Relaxed crystal structures

Mo3S3I (R-3), relaxed in r2SCAN:
{"group": "R-3", "cell": {"a": 9.814, "c": 10.514}, "sites": [["Mo", "18f", 0.0107, 0.1652, 0.3975], ["S", "18f", 0.034, 0.392, 0.2615], ["I", "6c", 0, 0, 0.1775]]}

Mo3S3Br (R-3), relaxed in r2SCAN:
{"group": "R-3", "cell": {"a": 9.604, "c": 10.455}, "sites": [["Mo", "18f", 0.0128, 0.1689, 0.3942], ["S", "18f", 0.027, 0.3892, 0.2574], ["Br", "6c", 0, 0, 0.1902]]}

TiMo3C3 (Pm-3m), relaxed in r2SCAN:
{"group": "Pm-3m", "cell": {"a": 4.278}, "sites": [["Ti", "1a", 0, 0, 0], ["Mo", "3c", 0, 0.5, 0.5], ["C", "3d", 0.5, 0, 0]]}

VMo3C3 (Pm-3m), relaxed in r2SCAN:
{"group": "Pm-3m", "cell": {"a": 4.242}, "sites": [["V", "1a", 0, 0, 0], ["Mo", "3c", 0, 0.5, 0.5], ["C", "3d", 0.5, 0, 0]]}

NbMo3C3 (Pm-3m), relaxed in r2SCAN:
{"group": "Pm-3m", "cell": {"a": 4.33}, "sites": [["Nb", "1a", 0, 0, 0], ["Mo", "3c", 0, 0.5, 0.5], ["C", "3d", 0.5, 0, 0]]}

MgMo3C3 (Pm-3m), relaxed in r2SCAN:
{"group": "Pm-3m", "cell": {"a": 4.292}, "sites": [["Mg", "1a", 0, 0, 0], ["Mo", "3c", 0, 0.5, 0.5], ["C", "3d", 0.5, 0, 0]]}

TiMo3C3 (Pmma), relaxed in r2SCAN:
{"group": "Pmma", "cell": {"a": 4.301, "b": 4.301, "c": 8.445}, "sites": [["Ti", "2e", 0.25, 0, 0.3706], ["Mo", "2e", 0.25, 0, 0.8799], ["Mo", "2f", 0.25, 0.5, 0.117], ["Mo", "2f", 0.25, 0.5, 0.6217], ["C", "2e", 0.25, 0, 0.1261], ["C", "2e", 0.25, 0, 0.6259], ["C", "2f", 0.25, 0.5, 0.3681]]}

Mo3OS3 (R-3), relaxed in r2SCAN:
{"group": "R-3", "cell": {"a": 8.875, "c": 11.491}, "sites": [["Mo", "18f", 0.011, 0.1729, 0.395], ["S", "18f", 0.0061, 0.3616, 0.2428], ["O", "6c", 0, 0, 0.27]]}

Mo3Te3S (R-3), relaxed in r2SCAN:
{"group": "R-3", "cell": {"a": 9.987, "c": 12.267}, "sites": [["Mo", "18f", 0.0176, 0.1612, 0.4059], ["Te", "18f", -0.0059, 0.3634, 0.2498], ["S", "6c", 0, 0, 0.2546]]}

Mo3NTe3 (R-3), relaxed in r2SCAN:
{"group": "R-3", "cell": {"a": 10.271, "c": 12.488}, "sites": [["Mo", "18f", 0.0111, 0.1613, 0.4111], ["Te", "18f", 0.0047, 0.3634, 0.2599], ["N", "6c", 0, 0, 0.3242]]}

Mo3OTe3 (R-3), relaxed in r2SCAN:
{"group": "R-3", "cell": {"a": 9.706, "c": 12.506}, "sites": [["Mo", "18f", 0.0176, 0.1605, 0.4049], ["Te", "18f", -0.0146, 0.3537, 0.2463], ["O", "6c", 0, 0, 0.2909]]}
